Relaxed surfaces of MgIn2S4 (Fd-3m)

Miller indices refer to the conventional cell with roughly a = 10.8 Å. A slab's termination, or an adsorbate's site, needn't be the most stable one. Unless it was free, the lattice is the bulk crystal's, which may come from another functional.

A (100) slab (16 In, 8 Mg and 32 S atoms), relaxed in r2SCAN with the first 26 atoms held:
56
Lattice="7.637 0 0 0 15.274 0 0 0 25.1403" pbc="T T F"
S 1.802 1.909 11.144
S 5.835 1.909 11.144
S 1.802 9.546 11.144
S 5.835 9.546 11.144
In 0 0 11.22
In 0 3.818 11.22
In 0 7.637 11.22
In 0 11.455 11.22
S 1.802 5.728 11.296
S 5.835 5.728 11.296
S 1.802 13.365 11.296
S 5.835 13.365 11.296
Mg 3.818 1.909 12.57
Mg 3.818 9.546 12.57
S 0 3.926 13.845
S 0 7.53 13.845
S 0 11.563 13.845
S 0 15.167 13.845
In 1.909 5.728 13.92
In 5.728 5.728 13.92
In 1.909 13.365 13.92
In 5.728 13.365 13.92
S 3.818 3.926 13.996
S 3.818 7.53 13.996
S 3.818 11.563 13.996
S 3.818 15.167 13.996
S 3.156 14.901 8.077
S 3.816 3.507 8.154
S 3.684 7.645 8.236
S 3.901 11.183 8.207
Mg 1.121 13.594 8.161
S 7.309 0.214 8.51
S 0.209 3.731 8.539
S 7.586 7.9 8.511
In 1.952 1.805 8.643
In 1.956 9.522 8.629
S 0.157 11.451 8.551
In 5.852 2.289 8.658
In 5.521 9.304 8.652
Mg 3.786 5.669 9.705
Mg 3.907 13.189 9.73
Mg 0.192 9.433 15.402
Mg 0.077 1.968 15.457
In 3.986 0.391 16.442
In 3.81 3.851 16.522
In 3.559 7.39 16.513
In 3.93 11.341 16.492
S 1.864 5.578 16.555
S 1.992 13.16 16.593
S 5.415 13.544 16.639
S 5.497 5.863 16.658
S 5.696 2.116 16.912
Mg 7.435 12.242 16.902
S 2.114 1.9 16.956
S 2.303 9.463 16.979
S 6.172 10.178 17.053

A (211) slab (20 In, 10 Mg and 40 S atoms), relaxed in r2SCAN:
70
Lattice="7.637 0 0 0 18.7067 0 0 0 25.4866" pbc="T T F"
S 7.596 1.872 6.868
S 4.112 2.256 6.994
In 2.009 1.99 7.916
S 5.767 17.439 7.964
S 5.768 8.285 8.17
Mg 5.816 1.294 8.273
S 1.948 7.972 8.35
S 1.982 17.661 8.484
Mg 5.778 5.946 8.884
S 0.171 14.035 8.948
S 3.756 14.007 8.957
In 3.972 16.448 9.24
In 7.596 16.484 9.216
S 0.088 4.759 9.522
In 0.066 9.234 9.492
In 3.833 9.228 9.495
S 3.83 4.801 9.573
In 5.789 13.373 10.125
In 1.943 6.233 10.316
S 1.949 10.811 10.406
S 5.773 10.896 10.404
Mg 1.954 13.269 10.462
S 1.969 1.938 10.598
S 5.787 1.758 10.821
Mg 1.972 18.308 10.926
In 0.051 3.335 11.645
S 0.183 7.86 11.615
S 3.71 7.869 11.623
In 3.872 3.34 11.655
S 3.943 17.115 11.69
S 7.632 17.119 11.676
S 5.781 13.942 12.561
In 5.795 0 12.743
S 1.949 4.752 12.697
Mg 5.764 7.205 12.683
In 1.947 9.353 12.743
Mg 5.764 11.502 12.804
S 1.949 13.955 12.79
S 5.781 4.765 12.925
S 3.943 1.592 13.796
S 7.632 1.588 13.811
In 0.051 15.371 13.842
In 3.872 15.367 13.832
S 0.183 10.847 13.872
S 3.71 10.838 13.864
Mg 1.972 0.399 14.561
S 5.787 16.948 14.666
S 1.969 16.768 14.889
Mg 1.954 5.438 15.025
S 5.773 7.811 15.083
S 1.949 7.895 15.08
In 1.943 12.474 15.171
In 5.789 5.334 15.362
S 3.83 13.906 15.914
In 0.066 9.473 15.995
In 3.833 9.479 15.991
S 0.088 13.948 15.965
In 3.972 2.259 16.246
In 7.596 2.222 16.271
S 0.171 4.672 16.539
S 3.756 4.7 16.53
Mg 5.778 12.761 16.603
S 1.982 1.046 17.003
S 1.948 10.734 17.136
Mg 5.816 17.413 17.214
S 5.768 10.421 17.317
S 5.767 1.267 17.523
In 2.009 16.716 17.57
S 4.112 16.45 18.493
S 7.596 16.834 18.619

A (100) slab (8 In, 4 Mg and 16 S atoms), relaxed in r2SCAN with the first 14 atoms held:
28
Lattice="7.637 0 0 0 7.637 0 0 0 23.866" pbc="T T F"
S 0.107 0 9.87
S 3.711 0 9.87
In 1.909 1.909 9.946
In 1.909 5.728 9.946
S 0.107 3.818 10.021
S 3.711 3.818 10.021
Mg 5.728 0 11.296
S 1.909 2.016 12.57
In 0 3.818 12.646
In 3.818 3.818 12.646
S 1.909 5.621 12.57
S 5.728 2.016 12.722
S 5.728 5.621 12.722
Mg 1.909 0 13.996
S 5.728 1.722 6.982
S 5.728 5.915 6.982
In 3.841 0 7.309
In 7.614 0 7.309
S 1.909 1.768 7.338
S 1.909 5.869 7.338
Mg 5.728 3.818 8.235
Mg 1.909 3.818 14.976
In 5.728 1.699 15.174
In 5.728 5.938 15.174
S 4.133 3.818 15.478
S 7.323 3.818 15.478
S 3.899 0 15.612
S 7.557 0 15.612

A (210) slab (20 In, 10 Mg and 40 S atoms), relaxed in r2SCAN with the first 22 atoms held:
70
Lattice="10.8003 0 0 -5.4002 12.0752 0 0 0 26.5505" pbc="T T F"
Mg 6.75 3.019 11.43
S -0.076 7.211 11.932
In 0 1.208 12.034
S 2.624 1.309 12
In -2.7 7.245 12.034
S 8.176 1.106 12.068
S 5.476 7.279 12.135
Mg -1.35 11.471 12.638
S 0.076 3.589 13.14
In 2.7 3.623 13.241
In 5.4 9.66 13.241
S 2.776 9.762 13.208
S 5.324 3.656 13.343
S -2.776 9.559 13.275
Mg 1.35 7.849 13.845
S 5.324 12.041 14.347
In 8.1 0 14.449
In 5.4 6.038 14.449
S 8.025 6.139 14.415
S 2.776 5.936 14.483
S 5.476 0.034 14.55
Mg -1.35 4.226 15.053
S 3.024 3.653 6.964
S 7.718 3.928 6.955
In 5.287 4.154 7.539
S 3.007 0.174 8.17
Mg 8.701 2.188 8.314
S 5.603 6.492 8.271
S 2.345 12.053 8.327
S -0.218 6.057 8.41
In 8.052 5.952 8.539
In 5.366 0.269 8.885
In 2.584 2.596 9.175
S 2.563 8.631 9.394
S -0.003 2.432 9.619
S 5.257 2.627 9.64
S -2.476 8.436 9.624
Mg -3.424 10.643 9.608
In 0.127 8.238 9.68
Mg 3.989 6.756 10.143
In 0.025 4.831 10.748
In 2.696 10.824 10.706
S 2.599 4.733 10.782
S 0.049 10.74 10.786
S 8.188 4.888 10.855
S 5.337 10.915 10.887
S 8.004 2.358 15.58
In -2.651 8.438 15.605
In 5.356 2.35 15.731
S 2.747 2.513 15.74
S 5.492 8.366 15.686
S -0.075 8.63 15.65
Mg 1.097 0.708 16.478
S 5.194 4.79 16.841
In 2.589 4.94 16.782
S 2.558 10.807 16.773
S -2.693 10.838 16.861
In -0.058 10.954 17.036
S 0.108 4.873 17.091
Mg 4.02 9.116 17.653
In 8.288 1.065 17.768
S -2.523 7.017 17.797
In 0.199 7.298 17.785
Mg 5.878 6.792 18.031
S 5.773 1.204 18.079
S 2.693 7.071 18.253
S -0.251 1.069 18.451
In -2.833 9.285 18.856
S -0.345 9.422 19.214
S 5.65 8.772 19.488

A (310) slab (24 In, 12 Mg and 48 S atoms), relaxed in r2SCAN with the first 32 atoms held:
84
Lattice="10.8003 0 0 0 17.0768 0 0 0 23.8759" pbc="T T F"
S 0.076 2.609 9.875
S 5.324 11.148 9.875
In 0 5.123 10.633
S 8.176 5.219 10.585
In 5.4 13.661 10.633
S 8.025 13.757 10.585
S 2.624 5.027 10.681
S 2.776 13.566 10.681
S 10.725 7.637 11.391
S 5.476 16.175 11.391
Mg 6.75 3.415 11.487
In 8.1 7.685 11.487
Mg 9.45 11.954 11.487
In 8.1 16.223 11.487
S 5.476 7.732 11.583
S 10.725 16.271 11.583
In 0 1.708 12.341
S 2.624 1.803 12.293
In 5.4 10.246 12.341
S 2.776 10.342 12.293
S 8.176 1.612 12.389
S 8.025 10.15 12.389
S 0.076 4.221 13.099
S 5.324 12.76 13.099
Mg 4.05 0 13.195
In 2.7 4.269 13.195
Mg 1.35 8.538 13.195
In 2.7 12.808 13.195
S 5.324 4.317 13.29
S 0.076 12.855 13.29
S 8.025 6.926 14.001
S 8.176 15.465 14.001
S 7.771 3.668 6.944
S 8.43 12.206 6.944
S 3.038 3.463 7.151
S 2.362 12.001 7.151
In 5.342 3.905 7.61
In 0.058 12.444 7.61
S 5.626 6.355 7.892
S 10.575 14.893 7.892
In 8.089 5.945 8.141
S 10.607 6.032 8.112
In 8.112 14.483 8.141
S 5.593 14.571 8.112
Mg 8.873 2.194 8.497
Mg 7.328 10.732 8.497
S 2.837 0.109 8.716
S 2.563 8.648 8.716
S 7.896 0.025 8.938
S 8.304 8.563 8.938
In 0.117 8.413 9.011
In 5.283 16.951 9.011
In 2.723 2.56 9.456
In 2.678 11.099 9.456
S 5.384 2.472 9.749
Mg 3.988 6.908 9.678
S 0.016 11.011 9.749
Mg 1.413 15.446 9.678
S 2.769 6.754 14.121
In 5.408 6.796 14.111
S 2.631 15.292 14.121
In 10.792 15.335 14.111
In 8 0.983 14.8
In 8.201 9.521 14.8
Mg 9.399 5.181 14.945
Mg 6.801 13.719 14.945
S 10.555 0.777 14.973
S 5.646 9.316 14.973
S 5.546 0.857 15.233
S 10.655 9.395 15.233
S 2.81 3.109 15.582
In 5.575 3.36 15.593
S 2.59 11.647 15.582
In 10.626 11.899 15.593
Mg 0.404 2.941 15.897
Mg 4.996 11.479 15.897
S 8.129 3.288 15.965
S 8.071 11.826 15.965
In 2.583 5.493 16.313
In 2.817 14.032 16.313
S 5.068 5.679 16.636
S 0.332 14.218 16.636
S 0.206 5.195 16.879
S 5.194 13.733 16.879
